Relaxed structures from a DFT study of As substituting for Si at the Σ3 (111)[1-10] symmetric tilt grain boundary in fluorite NiSi2

They can include metastable forms and reference structures, such as a clean host or a free molecule. Learned potentials proposed many of the starting structures, and made any amorphous part.

A periodic cell (AsNi70Si139), relaxed in r2SCAN with the first 14 atoms held:
210
Lattice="9.5214 -3.2983 0 7.6171 6.5966 0 0 0 32.7343" pbc="T T T"
Si 1.904 0 1.201
Si 5.713 0 1.201
Si 9.521 0 1.201
Si 3.809 3.298 1.201
Si 7.617 3.298 1.201
Si 11.426 3.298 1.201
Si 15.234 3.298 1.201
Si 1.904 0 31.534
Si 5.713 0 31.534
Si 9.521 0 31.534
Si 3.809 3.298 31.534
Si 7.617 3.298 31.534
Si 11.426 3.298 31.534
Si 15.234 3.298 31.534
Ni 3.808 -1.098 2.079
Ni 7.617 -1.098 2.077
Ni 11.425 -1.098 2.079
Ni 5.713 2.201 2.077
Ni 9.521 2.2 2.077
Ni 13.33 2.201 2.079
Ni 7.617 5.499 2.078
Si 9.521 -2.196 2.653
Si 3.809 1.102 2.653
Si 7.617 1.102 2.653
Si 11.425 1.102 2.654
Si 5.713 4.4 2.654
Si 9.521 4.4 2.653
Si 13.33 4.4 2.654
Si 3.803 -1.103 4.307
Si 7.611 -1.103 4.306
Si 11.422 -1.103 4.307
Si 5.709 2.196 4.306
Si 9.518 2.194 4.306
Si 13.326 2.195 4.307
Si 7.613 5.495 4.307
Ni 9.516 -2.2 5.107
Ni 3.807 1.096 5.106
Ni 7.613 1.096 5.104
Ni 11.422 1.095 5.106
Ni 5.71 4.395 5.106
Ni 9.516 4.392 5.106
Ni 13.325 4.395 5.106
Si 1.9 -0.003 5.82
Si 5.711 -0.004 5.828
Si 9.516 -0.001 5.828
Si 3.805 3.295 5.826
Si 7.611 3.293 5.828
Si 11.421 3.294 5.827
Si 15.229 3.295 5.827
Si 9.512 -2.203 7.41
Si 3.805 1.092 7.41
Si 7.61 1.092 7.408
Si 11.419 1.091 7.41
Si 5.706 4.392 7.41
Si 9.513 4.387 7.41
Si 13.321 4.39 7.41
Ni 1.898 -0.007 8.162
Ni 5.712 -0.008 8.179
Ni 9.512 -0.003 8.179
Ni 3.806 3.292 8.174
Ni 7.608 3.287 8.179
Ni 11.418 3.287 8.174
Ni 15.225 3.294 8.175
Si 3.803 -1.107 8.929
Si 11.42 -1.106 8.929
Si 13.324 2.192 8.944
Si 7.612 5.49 8.929
Si 7.614 -1.107 8.951
Si 5.706 2.19 8.951
Si 9.515 2.194 8.951
Si 1.897 -0.011 10.505
Si 5.715 -0.012 10.527
Si 9.51 -0.002 10.527
Si 3.802 3.289 10.522
Si 7.604 3.28 10.527
Si 11.419 3.286 10.522
Si 15.225 3.288 10.522
Ni 3.803 -1.109 11.223
Ni 11.415 -1.109 11.223
Ni 7.609 5.483 11.223
Ni 7.617 -1.114 11.264
Ni 5.698 2.183 11.264
Ni 9.512 2.196 11.264
Ni 13.321 2.188 11.255
Si 11.417 1.087 12.049
Si 5.706 4.387 12.048
Si 13.322 4.388 12.049
Si 9.525 -2.218 12.051
Si 3.788 1.083 12.051
Si 7.609 1.089 12.06
Si 9.515 4.4 12.051
Si 3.829 -1.132 13.635
Si 11.415 -1.083 13.634
Si 7.579 5.463 13.635
Si 7.62 -1.117 13.72
Si 5.696 2.172 13.72
Si 9.507 2.193 13.72
Si 13.32 2.182 13.711
Ni 9.524 -2.223 14.284
Ni 3.787 1.077 14.284
Ni 7.608 1.084 14.289
Ni 11.413 1.088 14.282
Ni 5.7 4.376 14.281
Ni 9.513 4.396 14.285
Ni 13.327 4.382 14.282
Si 5.705 -0.015 15.166
Si 9.512 -0.012 15.165
Si 3.799 3.286 15.166
Si 7.606 3.284 15.165
Si 11.42 3.283 15.165
Si 15.224 3.281 15.165
As 1.896 -0.014 15.301
Si 5.7 -0.012 17.572
Si 9.515 -0.02 17.572
Si 3.799 3.278 17.572
Si 7.614 3.288 17.572
Si 11.415 3.289 17.572
Si 15.233 3.284 17.572
Si 1.897 -0.015 17.707
Ni 9.513 -2.214 18.472
Ni 3.803 1.084 18.473
Ni 7.61 1.084 18.451
Ni 11.417 1.086 18.451
Ni 5.704 4.379 18.452
Ni 9.514 4.38 18.472
Ni 13.326 4.381 18.451
Si 7.607 -1.112 19.036
Si 5.71 2.184 19.037
Si 9.513 2.178 19.035
Si 13.322 2.182 19.028
Si 3.815 -1.124 19.056
Si 11.418 -1.1 19.056
Si 7.596 5.473 19.055
Si 9.513 -2.206 20.699
Si 3.808 1.091 20.7
Si 7.612 1.09 20.683
Si 11.421 1.091 20.684
Si 5.707 4.387 20.685
Si 9.516 4.384 20.7
Si 13.326 4.387 20.684
Ni 3.806 -1.111 21.494
Ni 7.609 -1.108 21.49
Ni 11.421 -1.107 21.494
Ni 5.711 2.191 21.491
Ni 9.517 2.185 21.49
Ni 13.325 2.189 21.484
Ni 7.61 5.486 21.494
Si 1.9 -0.01 22.213
Si 5.709 -0.008 22.214
Si 9.515 -0.01 22.214
Si 3.805 3.291 22.213
Si 7.614 3.287 22.214
Si 11.422 3.287 22.212
Si 15.227 3.289 22.212
Si 3.805 -1.107 23.797
Si 7.611 -1.106 23.795
Si 11.421 -1.106 23.797
Si 5.709 2.192 23.796
Si 9.517 2.19 23.795
Si 13.325 2.191 23.791
Si 7.612 5.489 23.797
Ni 1.899 -0.007 24.561
Ni 5.707 -0.006 24.562
Ni 9.515 -0.008 24.562
Ni 3.804 3.292 24.56
Ni 7.612 3.291 24.562
Ni 11.42 3.289 24.56
Ni 15.227 3.291 24.56
Si 9.514 -2.207 25.326
Si 3.801 1.093 25.326
Si 7.61 1.092 25.327
Si 11.419 1.091 25.326
Si 5.707 4.391 25.326
Si 9.516 4.39 25.326
Si 13.323 4.391 25.326
Si 1.898 -0.006 26.91
Si 5.706 -0.006 26.91
Si 9.515 -0.006 26.91
Si 3.802 3.293 26.909
Si 7.611 3.292 26.91
Si 11.419 3.292 26.909
Si 15.227 3.292 26.909
Ni 9.515 -2.204 27.63
Ni 3.802 1.094 27.63
Ni 7.611 1.094 27.631
Ni 11.419 1.094 27.63
Ni 5.707 4.392 27.63
Ni 9.516 4.392 27.63
Ni 13.324 4.392 27.63
Si 3.803 -1.104 28.429
Si 7.611 -1.105 28.429
Si 11.419 -1.105 28.429
Si 5.707 2.194 28.429
Si 9.515 2.193 28.429
Si 13.324 2.193 28.429
Si 7.611 5.492 28.429
Si 9.521 -2.197 30.083
Si 3.808 1.101 30.082
Si 7.616 1.101 30.082
Si 11.425 1.101 30.082
Si 5.712 4.399 30.082
Si 9.521 4.399 30.083
Si 13.329 4.399 30.082
Ni 3.808 -1.098 30.657
Ni 7.616 -1.098 30.657
Ni 11.425 -1.098 30.657
Ni 5.712 2.2 30.657
Ni 9.521 2.2 30.658
Ni 13.329 2.2 30.657
Ni 7.616 5.498 30.657

A periodic cell (AsNi70Si139), relaxed in r2SCAN with the first 14 atoms held:
210
Lattice="9.5214 -3.2983 0 7.6171 6.5966 0 0 0 32.7343" pbc="T T T"
Si 1.904 0 1.201
Si 5.713 0 1.201
Si 9.521 0 1.201
Si 3.809 3.298 1.201
Si 7.617 3.298 1.201
Si 11.426 3.298 1.201
Si 15.234 3.298 1.201
Si 1.904 0 31.534
Si 5.713 0 31.534
Si 9.521 0 31.534
Si 3.809 3.298 31.534
Si 7.617 3.298 31.534
Si 11.426 3.298 31.534
Si 15.234 3.298 31.534
Ni 3.809 -1.097 2.078
Ni 7.617 -1.098 2.077
Ni 11.426 -1.098 2.078
Ni 5.713 2.201 2.078
Ni 9.522 2.201 2.078
Ni 13.33 2.2 2.078
Ni 7.617 5.499 2.078
Si 9.522 -2.196 2.654
Si 3.809 1.102 2.654
Si 7.618 1.102 2.653
Si 11.426 1.102 2.654
Si 5.713 4.4 2.653
Si 9.522 4.4 2.653
Si 13.33 4.4 2.653
Si 3.807 -1.103 4.306
Si 7.615 -1.104 4.306
Si 11.423 -1.104 4.307
Si 5.71 2.194 4.307
Si 9.519 2.194 4.307
Si 13.327 2.194 4.306
Si 7.614 5.492 4.307
Ni 9.52 -2.203 5.107
Ni 3.807 1.095 5.108
Ni 7.615 1.095 5.106
Ni 11.424 1.095 5.107
Ni 5.71 4.394 5.106
Ni 9.52 4.394 5.106
Ni 13.328 4.394 5.104
Si 1.902 -0.005 5.827
Si 5.711 -0.005 5.826
Si 9.519 -0.005 5.827
Si 3.806 3.294 5.827
Si 7.615 3.294 5.825
Si 11.424 3.294 5.825
Si 15.232 3.294 5.826
Si 9.518 -2.208 7.411
Si 3.804 1.091 7.411
Si 7.613 1.089 7.41
Si 11.421 1.09 7.411
Si 5.707 4.388 7.41
Si 9.517 4.389 7.41
Si 13.326 4.388 7.408
Ni 1.901 -0.008 8.176
Ni 5.709 -0.01 8.173
Ni 9.519 -0.011 8.176
Ni 3.803 3.289 8.177
Ni 7.614 3.289 8.172
Ni 11.423 3.289 8.173
Ni 15.231 3.289 8.174
Si 3.806 -1.108 8.941
Si 7.616 -1.109 8.941
Si 11.423 -1.109 8.941
Si 5.711 2.189 8.938
Si 9.519 2.19 8.938
Si 13.327 2.189 8.94
Si 7.614 5.488 8.938
Si 1.901 -0.015 10.528
Si 5.709 -0.016 10.518
Si 9.516 -0.014 10.527
Si 3.804 3.286 10.528
Si 7.613 3.285 10.52
Si 11.423 3.286 10.518
Si 15.227 3.285 10.519
Ni 3.803 -1.123 11.247
Ni 7.605 -1.109 11.247
Ni 11.421 -1.114 11.232
Ni 5.713 2.187 11.24
Ni 9.512 2.187 11.24
Ni 13.333 2.189 11.246
Ni 7.612 5.478 11.241
Si 9.478 -2.234 12.036
Si 3.842 1.063 12.036
Si 7.611 1.09 12.049
Si 11.422 1.129 12.035
Si 5.712 4.383 12.049
Si 9.514 4.38 12.05
Si 13.326 4.383 12.057
Si 3.804 -1.127 13.7
Si 7.604 -1.117 13.7
As 11.419 -1.121 13.718
Si 5.703 2.189 13.694
Si 9.507 2.171 13.694
Si 13.329 2.183 13.7
Si 7.621 5.474 13.695
Ni 9.493 -2.23 14.303
Ni 3.824 1.066 14.302
Ni 7.592 1.086 14.28
Ni 11.421 1.104 14.302
Ni 5.722 4.391 14.28
Ni 9.52 4.359 14.281
Ni 13.325 4.377 14.293
Si 1.9 -0.101 15.226
Si 5.71 -0.021 15.178
Si 9.444 0.024 15.226
Si 3.874 3.323 15.225
Si 7.611 3.281 15.176
Si 11.421 3.284 15.179
Si 15.225 3.279 15.178
Si 1.9 -0.016 17.61
Si 5.706 -0.016 17.582
Si 9.518 -0.018 17.61
Si 3.804 3.281 17.61
Si 7.613 3.282 17.582
Si 11.423 3.278 17.582
Si 15.233 3.283 17.582
Ni 9.518 -2.217 18.468
Ni 3.804 1.081 18.468
Ni 7.611 1.081 18.464
Ni 11.422 1.08 18.468
Ni 5.711 4.382 18.464
Ni 9.519 4.377 18.464
Ni 13.326 4.379 18.46
Si 3.807 -1.121 19.043
Si 7.61 -1.119 19.043
Si 5.71 2.181 19.043
Si 9.517 2.181 19.044
Si 13.327 2.183 19.043
Si 7.614 5.477 19.044
Si 11.422 -1.118 19.053
Si 9.52 -2.211 20.696
Si 3.808 1.087 20.696
Si 7.615 1.088 20.693
Si 11.425 1.088 20.696
Si 5.712 4.387 20.694
Si 9.521 4.385 20.694
Si 13.329 4.386 20.691
Ni 3.808 -1.112 21.492
Ni 7.615 -1.111 21.492
Ni 11.424 -1.111 21.495
Ni 5.712 2.188 21.492
Ni 9.519 2.186 21.493
Ni 13.329 2.188 21.492
Ni 7.617 5.485 21.493
Si 1.904 -0.012 22.215
Si 5.712 -0.011 22.214
Si 9.52 -0.012 22.215
Si 3.808 3.288 22.215
Si 7.616 3.287 22.215
Si 11.425 3.287 22.215
Si 15.234 3.287 22.214
Si 3.807 -1.109 23.797
Si 7.615 -1.108 23.797
Si 11.424 -1.108 23.798
Si 5.711 2.19 23.797
Si 9.52 2.19 23.797
Si 13.329 2.19 23.797
Si 7.616 5.488 23.797
Ni 1.902 -0.009 24.563
Ni 5.71 -0.008 24.562
Ni 9.518 -0.009 24.563
Ni 3.806 3.29 24.563
Ni 7.614 3.29 24.563
Ni 11.423 3.289 24.562
Ni 15.232 3.29 24.562
Si 9.518 -2.208 25.328
Si 3.805 1.091 25.328
Si 7.613 1.091 25.328
Si 11.422 1.091 25.328
Si 5.709 4.389 25.328
Si 9.518 4.389 25.328
Si 13.326 4.389 25.327
Si 1.9 -0.007 26.911
Si 5.708 -0.007 26.91
Si 9.517 -0.007 26.911
Si 3.804 3.292 26.911
Si 7.613 3.292 26.911
Si 11.421 3.292 26.91
Si 15.23 3.292 26.911
Ni 9.517 -2.205 27.632
Ni 3.804 1.093 27.631
Ni 7.613 1.093 27.631
Ni 11.421 1.093 27.631
Ni 5.709 4.392 27.631
Ni 9.517 4.391 27.632
Ni 13.326 4.392 27.631
Si 3.804 -1.105 28.43
Si 7.613 -1.106 28.43
Si 11.421 -1.105 28.43
Si 5.708 2.193 28.43
Si 9.517 2.192 28.43
Si 13.326 2.193 28.43
Si 7.613 5.491 28.43
Si 9.521 -2.197 30.083
Si 3.808 1.101 30.083
Si 7.617 1.101 30.083
Si 11.425 1.101 30.083
Si 5.712 4.399 30.083
Si 9.521 4.399 30.083
Si 13.329 4.399 30.083
Ni 3.808 -1.098 30.658
Ni 7.617 -1.098 30.658
Ni 11.425 -1.098 30.658
Ni 5.712 2.2 30.658
Ni 9.521 2.2 30.658
Ni 13.33 2.2 30.658
Ni 7.617 5.498 30.658

A slab (AsNi70Si139), relaxed in r2SCAN with the first 14 atoms held:
210
Lattice="9.5214 -3.2983 0 7.6171 6.5966 0 0 0 43.03" pbc="T T F"
Si 1.901 0.006 20.323
Si 5.709 0.006 20.323
Si 9.518 0.006 20.323
Si 13.326 0.006 20.323
Si 7.613 3.304 20.323
Si 11.422 3.304 20.323
Si 15.231 3.304 20.323
Si 1.901 0.006 22.709
Si 5.709 0.006 22.709
Si 9.518 0.006 22.709
Si 13.326 0.006 22.709
Si 7.613 3.304 22.709
Si 11.422 3.304 22.709
Si 15.231 3.304 22.709
As 3.818 1.115 4.993
Si 9.527 0.003 6.436
Si 1.998 0.056 6.396
Si 5.645 0.067 6.396
Si 3.811 3.22 6.398
Si 7.618 3.323 6.436
Si 11.447 3.315 6.434
Si 15.245 3.313 6.443
Ni 9.557 -2.202 7.159
Ni 7.611 1.115 7.152
Ni 11.442 1.102 7.153
Ni 5.692 4.401 7.158
Ni 9.538 4.428 7.152
Ni 13.343 4.446 7.158
Ni 3.818 1.116 7.434
Si 9.531 2.216 7.836
Si 3.819 -1.105 7.924
Si 7.653 -1.089 7.861
Si 11.415 -1.072 7.925
Si 5.742 2.228 7.925
Si 13.331 2.242 7.86
Si 7.608 5.494 7.861
Si 9.535 -2.187 9.446
Si 7.619 1.112 9.44
Si 11.438 1.107 9.44
Si 5.717 4.407 9.446
Si 9.533 4.416 9.439
Si 13.338 4.416 9.446
Si 3.817 1.112 9.616
Ni 7.632 -1.089 10.248
Ni 9.53 2.212 10.223
Ni 13.338 2.219 10.248
Ni 7.62 5.506 10.247
Ni 3.816 -1.11 10.295
Ni 11.415 -1.073 10.296
Ni 5.743 2.222 10.296
Si 1.901 0.007 11.03
Si 5.731 0.005 11.03
Si 9.516 0.023 11.029
Si 13.339 0.026 11.03
Si 7.64 3.318 11.028
Si 11.432 3.295 11.028
Si 15.242 3.311 11.013
Si 3.811 -1.101 12.598
Si 7.625 -1.089 12.572
Si 11.419 -1.081 12.599
Si 5.728 2.214 12.599
Si 9.524 2.21 12.56
Si 13.332 2.214 12.572
Si 7.617 5.504 12.572
Ni 1.903 0.011 13.36
Ni 5.719 0.008 13.361
Ni 9.515 0.022 13.368
Ni 13.335 0.016 13.361
Ni 7.635 3.313 13.367
Ni 11.424 3.296 13.367
Ni 15.237 3.31 13.352
Si 9.52 -2.183 14.126
Si 3.811 1.111 14.124
Si 7.616 1.116 14.138
Si 11.427 1.106 14.137
Si 5.721 4.411 14.125
Si 9.53 4.411 14.137
Si 13.331 4.404 14.126
Si 1.901 0.007 15.705
Si 5.713 0.009 15.706
Si 9.517 0.013 15.709
Si 13.328 0.01 15.705
Si 7.62 3.307 15.709
Si 11.422 3.303 15.709
Si 15.233 3.307 15.7
Ni 9.518 -2.189 16.428
Ni 3.806 1.108 16.427
Ni 7.613 1.11 16.442
Ni 11.423 1.105 16.441
Ni 5.713 4.407 16.428
Ni 9.522 4.408 16.441
Ni 13.327 4.404 16.428
Si 3.809 -1.088 17.223
Si 7.613 -1.091 17.223
Si 11.423 -1.093 17.223
Si 5.708 2.21 17.223
Si 9.52 2.209 17.226
Si 13.33 2.207 17.223
Si 7.615 5.509 17.223
Si 9.518 -2.196 18.882
Si 3.806 1.103 18.881
Si 7.614 1.103 18.888
Si 11.423 1.102 18.887
Si 5.71 4.401 18.882
Si 9.519 4.401 18.887
Si 13.328 4.401 18.882
Ni 3.808 -1.095 19.448
Ni 7.615 -1.097 19.449
Ni 11.423 -1.097 19.448
Ni 5.709 2.204 19.448
Ni 13.328 2.203 19.448
Ni 7.614 5.501 19.448
Ni 9.519 2.203 19.452
Ni 3.807 -1.094 23.587
Ni 7.614 -1.096 23.586
Ni 11.423 -1.095 23.587
Ni 5.709 2.205 23.587
Ni 9.52 2.204 23.587
Ni 13.328 2.203 23.588
Ni 7.615 5.501 23.587
Si 7.614 1.103 24.147
Si 9.519 -2.195 24.151
Si 3.806 1.104 24.151
Si 11.424 1.103 24.152
Si 5.711 4.403 24.152
Si 9.52 4.402 24.152
Si 13.327 4.402 24.152
Si 3.807 -1.086 25.814
Si 7.615 -1.09 25.813
Si 11.423 -1.088 25.813
Si 5.709 2.212 25.813
Si 9.522 2.212 25.813
Si 13.328 2.211 25.814
Si 7.616 5.508 25.813
Ni 9.52 -2.189 26.605
Ni 3.806 1.112 26.606
Ni 7.615 1.111 26.596
Ni 11.425 1.11 26.606
Ni 5.711 4.41 26.606
Ni 9.521 4.41 26.606
Ni 13.327 4.409 26.606
Si 1.903 0.011 27.331
Si 5.712 0.013 27.325
Si 9.519 0.011 27.324
Si 13.329 0.012 27.331
Si 7.617 3.309 27.326
Si 11.424 3.309 27.331
Si 15.233 3.31 27.332
Si 9.521 -2.188 28.908
Si 3.808 1.116 28.909
Si 7.618 1.113 28.9
Si 11.427 1.11 28.91
Si 5.716 4.413 28.91
Si 9.525 4.412 28.909
Si 13.328 4.413 28.91
Ni 1.906 0.013 29.68
Ni 5.715 0.019 29.665
Ni 9.518 0.01 29.665
Ni 13.335 0.016 29.678
Ni 7.623 3.309 29.666
Ni 11.427 3.307 29.678
Ni 15.232 3.314 29.678
Si 3.816 -1.088 30.449
Si 11.426 -1.082 30.449
Si 7.615 -1.084 30.454
Si 5.718 2.214 30.454
Si 9.524 2.206 30.453
Si 13.332 2.212 30.467
Si 7.616 5.506 30.451
Si 1.907 0.011 32.019
Si 5.71 0.015 32.005
Si 9.524 0.002 32.004
Si 13.336 0.013 32.02
Si 7.627 3.312 32.005
Si 11.429 3.305 32.019
Si 15.234 3.311 32.019
Ni 3.82 -1.092 32.753
Ni 7.612 -1.085 32.768
Ni 11.427 -1.081 32.754
Ni 5.723 2.215 32.768
Ni 9.525 2.199 32.766
Ni 13.333 2.21 32.789
Ni 7.614 5.502 32.756
Si 9.536 -2.198 33.559
Si 3.798 1.102 33.559
Si 7.619 1.109 33.571
Si 11.427 1.092 33.584
Si 5.731 4.414 33.586
Si 9.526 4.421 33.557
Si 13.318 4.417 33.585
Si 7.615 -1.081 35.139
Si 5.727 2.214 35.139
Si 9.524 2.2 35.137
Si 3.792 -1.079 35.188
Si 11.434 -1.112 35.189
Si 13.335 2.211 35.16
Si 7.642 5.523 35.191
Ni 9.488 -2.162 35.785
Ni 3.854 1.13 35.785
Ni 7.62 1.111 35.85
Ni 11.425 1.14 35.847
Ni 5.693 4.388 35.848
Ni 9.524 4.362 35.783
Ni 13.365 4.398 35.848
Si 5.689 0.01 36.548
Si 9.539 -0.015 36.547
Si 7.636 3.333 36.546
Si 3.795 3.282 36.554
Si 11.418 3.336 36.553
Si 15.271 3.304 36.556

A slab (AsNi70Si139), relaxed in r2SCAN with the first 14 atoms held:
210
Lattice="9.5214 -3.2983 0 7.6171 6.5966 0 0 0 43.03" pbc="T T F"
Si 1.901 0.006 20.323
Si 5.709 0.006 20.323
Si 9.518 0.006 20.323
Si 13.326 0.006 20.323
Si 7.613 3.304 20.323
Si 11.422 3.304 20.323
Si 15.231 3.304 20.323
Si 1.901 0.006 22.709
Si 5.709 0.006 22.709
Si 9.518 0.006 22.709
Si 13.326 0.006 22.709
Si 7.613 3.304 22.709
Si 11.422 3.304 22.709
Si 15.231 3.304 22.709
Si 1.92 0.015 6.491
Si 5.728 0.015 6.491
Si 9.537 0.015 6.49
Si 13.345 0.015 6.49
Si 7.632 3.313 6.49
Si 11.441 3.313 6.49
Si 15.249 3.313 6.49
Ni 9.535 -2.183 7.198
Ni 3.822 1.115 7.198
Ni 7.631 1.115 7.198
Ni 11.439 1.115 7.198
Ni 5.727 4.414 7.198
Ni 9.535 4.414 7.198
Ni 13.344 4.414 7.198
Si 3.823 -1.083 7.889
Si 7.631 -1.083 7.889
Si 11.44 -1.083 7.889
Si 5.727 2.215 7.889
Si 9.536 2.215 7.889
Si 13.344 2.215 7.889
Si 7.631 5.514 7.889
Si 9.533 -2.187 9.478
Si 3.82 1.112 9.478
Si 7.629 1.112 9.478
Si 11.437 1.112 9.478
Si 5.724 4.41 9.478
Si 9.533 4.41 9.478
Si 13.342 4.41 9.478
Ni 3.82 -1.087 10.26
Ni 7.629 -1.087 10.26
Ni 11.437 -1.087 10.26
Ni 5.724 2.211 10.26
Ni 9.533 2.211 10.26
Ni 13.341 2.211 10.26
Ni 7.629 5.509 10.26
Si 1.915 0.012 11.03
Si 5.723 0.012 11.03
Si 9.532 0.012 11.03
Si 13.34 0.012 11.03
Si 7.627 3.31 11.03
Si 11.436 3.31 11.03
Si 15.245 3.31 11.03
Si 3.813 -1.09 12.583
Si 7.622 -1.09 12.583
Si 11.43 -1.09 12.583
Si 5.718 2.208 12.583
Si 9.526 2.208 12.583
Si 13.335 2.208 12.583
Si 7.622 5.507 12.583
Ni 1.909 0.01 13.361
Ni 5.718 0.01 13.361
Ni 9.526 0.01 13.361
Ni 13.335 0.01 13.361
Ni 7.622 3.309 13.361
Ni 11.431 3.309 13.361
Ni 15.239 3.309 13.361
Si 9.525 -2.188 14.131
Si 3.812 1.11 14.131
Si 7.621 1.11 14.131
Si 11.43 1.11 14.131
Si 5.717 4.408 14.131
Si 9.525 4.408 14.131
Si 13.334 4.408 14.131
Si 1.903 0.007 15.706
Si 5.711 0.007 15.706
Si 9.52 0.007 15.706
Si 13.328 0.007 15.706
Si 7.615 3.306 15.706
Si 11.424 3.306 15.706
Si 15.232 3.306 15.706
Ni 9.519 -2.191 16.434
Ni 3.806 1.107 16.434
Ni 7.615 1.107 16.434
Ni 11.423 1.107 16.434
Ni 5.71 4.405 16.434
Ni 9.519 4.405 16.434
Ni 13.328 4.405 16.434
Si 3.806 -1.091 17.224
Si 7.615 -1.091 17.224
Si 11.424 -1.091 17.224
Si 5.711 2.207 17.224
Si 9.519 2.207 17.224
Si 13.328 2.207 17.224
Si 7.615 5.505 17.224
Si 9.518 -2.196 18.884
Si 3.805 1.102 18.884
Si 7.614 1.103 18.884
Si 11.422 1.103 18.884
Si 5.71 4.401 18.884
Si 9.518 4.401 18.884
Si 13.327 4.401 18.884
Ni 3.806 -1.096 19.449
Ni 7.614 -1.096 19.45
Ni 11.423 -1.096 19.449
Ni 5.71 2.203 19.449
Ni 9.518 2.203 19.449
Ni 13.327 2.203 19.449
Ni 7.614 5.501 19.449
Ni 3.806 -1.096 23.584
Ni 7.614 -1.095 23.585
Ni 11.422 -1.095 23.584
Ni 5.71 2.203 23.585
Ni 9.518 2.202 23.585
Ni 13.327 2.203 23.584
Ni 7.614 5.501 23.584
Si 9.518 -2.195 24.149
Si 3.805 1.103 24.15
Si 9.518 4.401 24.15
Si 7.613 1.103 24.15
Si 11.422 1.103 24.151
Si 5.709 4.401 24.151
Si 13.326 4.401 24.151
Si 3.804 -1.091 25.81
Si 7.611 -1.091 25.811
Si 11.42 -1.09 25.809
Si 5.708 2.208 25.811
Si 9.516 2.207 25.811
Si 13.325 2.208 25.81
Si 7.612 5.505 25.809
Ni 9.515 -2.191 26.599
Ni 3.803 1.107 26.6
Ni 7.611 1.107 26.604
Ni 11.42 1.107 26.602
Ni 5.707 4.406 26.603
Ni 9.516 4.405 26.6
Ni 13.324 4.405 26.603
Si 1.899 0.008 27.328
Si 5.706 0.008 27.33
Si 9.516 0.007 27.329
Si 13.325 0.007 27.33
Si 7.612 3.307 27.33
Si 11.419 3.306 27.33
Si 15.229 3.307 27.33
Si 9.52 -2.187 28.902
Si 3.808 1.111 28.903
Si 7.616 1.111 28.907
Si 11.425 1.111 28.905
Si 5.711 4.409 28.906
Si 9.52 4.408 28.903
Si 13.329 4.409 28.906
Ni 1.904 0.011 29.672
Ni 5.711 0.011 29.675
Ni 9.522 0.011 29.674
Ni 13.328 0.01 29.676
Ni 7.616 3.311 29.675
Ni 11.424 3.311 29.676
Ni 15.235 3.31 29.677
Si 3.808 -1.089 30.453
Si 7.617 -1.089 30.453
Si 11.425 -1.09 30.453
Si 5.712 2.209 30.452
Si 9.52 2.21 30.452
Si 13.329 2.209 30.452
Si 7.617 5.508 30.454
Si 1.907 0.012 32.001
Si 5.712 0.014 32.008
Si 9.526 0.009 32.007
Si 13.333 0.011 32.009
Si 7.623 3.314 32.008
Si 11.427 3.312 32.009
Si 15.239 3.312 32.009
Ni 3.808 -1.085 32.778
Ni 7.62 -1.084 32.772
Ni 11.43 -1.091 32.778
Ni 5.719 2.212 32.772
Ni 9.524 2.209 32.772
Ni 13.334 2.212 32.771
Ni 7.625 5.513 32.779
Si 9.523 -2.184 33.559
Si 3.815 1.113 33.557
Si 7.621 1.113 33.555
Si 11.43 1.113 33.558
Si 5.716 4.411 33.557
Si 9.525 4.408 33.558
Si 13.335 4.41 33.558
Si 7.625 -1.086 35.144
Si 5.712 2.214 35.144
Si 9.527 2.219 35.144
Si 13.334 2.215 35.144
Si 3.812 -1.082 35.152
Si 11.429 -1.085 35.152
Si 7.623 5.513 35.152
Ni 9.517 -2.181 35.832
Ni 3.818 1.12 35.83
Ni 7.62 1.115 35.83
Ni 11.429 1.119 35.838
Ni 5.712 4.411 35.837
Ni 9.527 4.404 35.831
Ni 13.338 4.411 35.839
Si 5.718 0.016 36.543
Si 9.524 0.015 36.545
Si 13.339 0.016 36.547
Si 7.622 3.311 36.543
Si 11.43 3.308 36.549
Si 15.236 3.316 36.548
As 1.908 0.014 36.826
